Relaxed structures: R-3c Ga2O3(0001) on R-3m Ge4As2Te7(0001)

3 cells of Ga2O3(0001) on 4 of Ge4As2Te7(0001), with [01-10] along [1-210]; the film is strained by −4.1% and −4.1% in the plane and +3.2% along its normal. The learned potential PET-MAD placed the film on the substrate, for up to three pairs of terminations. DFT then relaxed up to 6 Å on each side of the interface, with the rest of the substrate held and the rest of the film rigid, and the same atoms of each slab alone.

The interface (8 As, 48 Ga, 16 Ge, 72 O and 28 Te atoms), relaxed in r2SCAN+rVV10:
172
Lattice="8.2846 0 0 -4.1423 7.1746 0 0 0 53.76" pbc="T T F"
Te 0.001 0.001 6.847
Te 4.144 0.001 6.847
Te -2.07 3.588 6.847
Te 2.073 3.588 6.847
As 0.001 2.392 8.384
As 4.143 2.392 8.384
As -2.07 5.979 8.384
As 2.072 5.979 8.384
Te 2.075 1.198 10.219
Te 6.218 1.198 10.219
Te 0.004 4.785 10.219
Te 4.147 4.785 10.219
Ge 0 0 11.884
Ge 4.142 0 11.884
Ge -2.071 3.587 11.884
Ge 2.071 3.587 11.884
Te 0 2.392 13.68
Te 4.142 2.392 13.68
Te -2.071 5.979 13.68
Te 2.071 5.979 13.68
Ge 2.071 1.196 15.393
Ge 6.213 1.196 15.393
Ge 0 4.783 15.393
Ge 4.142 4.783 15.393
Te 0 0 17.153
Te 4.142 0 17.153
Te -2.071 3.587 17.153
Te 2.071 3.587 17.153
Ge 0 2.392 18.914
Ge 4.142 2.392 18.914
Ge -2.071 5.979 18.914
Ge 2.071 5.979 18.914
Te 2.071 1.196 20.626
Te 6.213 1.196 20.626
Te 0 4.783 20.626
Te 4.142 4.783 20.626
Ge 0 0 22.422
Ge 4.142 0 22.422
Ge -2.071 3.587 22.422
Ge 2.071 3.587 22.422
Te -0.008 2.367 24.12
Te 4.184 2.377 24.063
Te 2.096 5.934 24.096
Te -2.011 6 24.121
As 2.075 0.912 25.942
As 6.402 1.385 25.914
As 3.87 4.914 25.896
As -0.007 4.787 26.203
Te -4.124 7.154 27.488
Te -1.955 3.488 27.57
Te 2.121 3.722 27.552
Te -0.1 7.112 27.571
Ga -1.377 2.412 30.155
Ga 2.718 4.767 30.153
Ga -1.368 7.14 30.16
O 6.947 0.67 30.454
O 1.245 0.8 30.455
O 5.368 3.182 30.55
O 0.114 3.296 30.485
O -1.35 5.406 30.48
O 1.209 5.618 30.485
O 4.205 5.674 30.458
O 4.211 0.914 30.55
O 2.822 3.05 30.552
Ga 5.526 0.004 31.492
Ga 1.377 2.365 31.492
Ga 5.496 4.776 31.49
Ga 4.133 2.383 31.831
Ga -0.009 4.773 31.787
Ga 4.132 7.165 31.752
O 5.506 1.474 32.842
O 0.087 1.619 32.797
O 2.658 1.647 32.843
O 1.353 3.869 32.826
O -1.474 4.046 32.824
O 4.233 4.027 32.843
O -2.789 6.267 32.796
O 0.09 6.406 32.824
O 2.673 6.435 32.799
Ga 6.906 2.385 33.72
Ga 2.743 4.783 33.72
Ga -1.395 7.154 33.72
Ga 1.378 2.382 34.246
Ga 5.508 4.768 34.245
Ga 1.367 7.173 34.245
O 1.485 0.722 35.128
O 4.015 0.718 35.136
O 6.894 0.921 35.129
O -0.12 3.109 35.129
O 5.632 3.114 35.136
O 2.748 3.317 35.136
O 1.486 5.513 35.129
O 4.017 5.506 35.128
O -1.399 5.702 35.129
Ga 4.131 2.383 36.016
Ga -0.011 4.775 36.016
Ga 4.131 7.166 36.016
Ga 6.893 2.384 36.541
Ga 2.751 4.775 36.541
Ga -1.391 7.167 36.541
O -0.012 1.452 37.433
O 2.866 1.653 37.433
O 5.397 1.653 37.433
O 4.13 3.843 37.433
O -1.276 4.044 37.433
O 1.255 4.045 37.433
O -0.012 6.235 37.433
O -2.887 6.436 37.433
O 2.866 6.436 37.433
Ga 1.369 2.383 38.324
Ga 5.511 4.774 38.324
Ga 1.369 7.166 38.324
Ga 4.131 2.383 38.851
Ga -0.011 4.774 38.851
Ga 4.131 7.166 38.851
O 4.246 0.722 39.741
O 6.777 0.722 39.743
O 1.37 0.922 39.742
O 0.104 3.113 39.741
O 2.634 3.114 39.743
O 5.512 3.314 39.742
O -1.508 5.505 39.743
O 4.246 5.505 39.741
O 1.37 5.705 39.742
Ga 6.893 2.383 40.634
Ga 2.751 4.775 40.634
Ga -1.392 7.166 40.634
Ga 1.37 2.384 41.159
Ga 5.513 4.775 41.159
Ga 1.37 7.167 41.159
O 2.749 1.452 42.051
O -0.126 1.653 42.051
O 5.628 1.653 42.051
O -1.393 3.843 42.051
O 1.486 4.044 42.051
O 4.017 4.045 42.051
O 2.749 6.235 42.051
O -2.657 6.436 42.051
O -0.126 6.436 42.051
Ga 4.13 2.383 42.943
Ga -0.012 4.774 42.943
Ga 4.13 7.166 42.943
Ga 6.892 2.382 43.464
Ga 2.75 4.774 43.464
Ga -1.392 7.166 43.464
O 1.27 0.746 44.364
O 6.98 0.723 44.362
O 4.144 0.897 44.363
O 2.837 3.114 44.362
O 5.412 3.137 44.364
O 0.001 3.289 44.363
O -1.305 5.506 44.362
O 1.27 5.529 44.364
O 4.144 5.68 44.363
Ga 1.37 2.383 45.402
Ga 5.512 4.775 45.402
Ga 1.37 7.166 45.402
Ga 4.132 2.383 45.711
Ga -0.01 4.774 45.711
Ga 4.132 7.166 45.711
O 5.424 1.466 46.691
O 0.137 1.568 46.691
O 2.692 1.724 46.692
O 1.281 3.857 46.691
O 4.28 3.96 46.691
O -1.45 4.115 46.692
O -2.861 6.249 46.691
O 0.137 6.351 46.691
O 2.692 6.507 46.692
Ga 6.893 2.384 46.926
Ga 2.75 4.776 46.926
Ga -1.392 7.167 46.926

The strained slab of R-3c Ga2O3(0001) alone (48 Ga and 72 O atoms), relaxed in r2SCAN+rVV10:
120
Lattice="8.2846 0 0 -4.1423 7.1746 0 0 0 30.24" pbc="T T F"
Ga 6.888 2.386 6.816
Ga 2.746 4.778 6.816
Ga -1.397 7.169 6.816
O 6.946 0.652 7.021
O 1.216 0.812 7.021
O 4.219 0.911 7.021
O 2.803 3.044 7.021
O 5.358 3.204 7.021
O 0.076 3.303 7.021
O -1.339 5.435 7.021
O 1.215 5.595 7.021
O 4.219 5.694 7.021
Ga 1.365 2.386 8.005
Ga 5.508 4.778 8.005
Ga 1.365 7.169 8.006
Ga 4.126 2.386 8.311
Ga -0.016 4.778 8.312
Ga 4.127 7.169 8.312
O 5.496 1.484 9.346
O 0.082 1.632 9.346
O 2.66 1.651 9.346
O 1.354 3.875 9.346
O -1.482 4.043 9.346
O 4.224 4.024 9.346
O -2.789 6.266 9.346
O 0.081 6.415 9.346
O 2.66 6.434 9.346
Ga 6.888 2.386 10.256
Ga 2.746 4.777 10.256
Ga -1.397 7.169 10.256
Ga 1.365 2.386 10.765
Ga 5.507 4.778 10.765
Ga 1.365 7.169 10.765
O 1.482 0.73 11.659
O 4.015 0.722 11.659
O 6.883 0.924 11.659
O -0.128 3.114 11.659
O 5.624 3.121 11.659
O 2.741 3.315 11.659
O 1.482 5.513 11.659
O 4.015 5.505 11.659
O -1.401 5.707 11.659
Ga 4.127 2.386 12.546
Ga -0.016 4.778 12.546
Ga 4.127 7.17 12.546
Ga 6.889 2.387 13.071
Ga 2.746 4.778 13.071
Ga -1.396 7.17 13.071
O -0.017 1.455 13.963
O 2.862 1.656 13.963
O 5.392 1.657 13.963
O 4.125 3.847 13.963
O -1.281 4.048 13.963
O 1.25 4.048 13.963
O -0.017 6.238 13.963
O -2.892 6.44 13.963
O 2.862 6.439 13.963
Ga 1.364 2.386 14.854
Ga 5.506 4.778 14.854
Ga 1.364 7.169 14.854
Ga 4.126 2.386 15.382
Ga -0.016 4.778 15.382
Ga 4.126 7.169 15.382
O 4.241 0.725 16.271
O 6.772 0.725 16.273
O 1.365 0.926 16.272
O 0.099 3.116 16.271
O 2.629 3.117 16.273
O 5.507 3.317 16.272
O -1.513 5.508 16.273
O 4.241 5.508 16.271
O 1.365 5.709 16.272
Ga 6.888 2.386 17.165
Ga 2.746 4.778 17.165
Ga -1.397 7.17 17.165
Ga 1.365 2.387 17.69
Ga 5.508 4.778 17.69
Ga 1.365 7.17 17.69
O 2.745 1.455 18.582
O -0.131 1.657 18.581
O 5.623 1.656 18.581
O -1.398 3.847 18.582
O 1.481 4.048 18.581
O 4.012 4.048 18.581
O 2.745 6.238 18.582
O -2.661 6.439 18.581
O -0.131 6.44 18.581
Ga 4.125 2.386 19.473
Ga -0.017 4.778 19.473
Ga 4.125 7.169 19.473
Ga 6.888 2.386 19.994
Ga 2.745 4.777 19.994
Ga -1.397 7.169 19.994
O 1.265 0.749 20.895
O 6.975 0.726 20.892
O 4.139 0.9 20.893
O 2.833 3.118 20.892
O 5.408 3.14 20.895
O -0.004 3.292 20.893
O -1.31 5.509 20.892
O 1.265 5.532 20.895
O 4.139 5.684 20.893
Ga 1.365 2.386 21.932
Ga 5.507 4.778 21.932
Ga 1.365 7.169 21.932
Ga 4.128 2.386 22.241
Ga -0.015 4.778 22.241
Ga 4.127 7.169 22.241
O 5.419 1.469 23.222
O 0.133 1.571 23.221
O 2.688 1.727 23.222
O 1.277 3.861 23.222
O 4.275 3.963 23.221
O -1.455 4.119 23.222
O -2.866 6.252 23.222
O 0.133 6.354 23.221
O 2.688 6.51 23.222
Ga 6.888 2.388 23.456
Ga 2.746 4.779 23.456
Ga -1.397 7.171 23.456
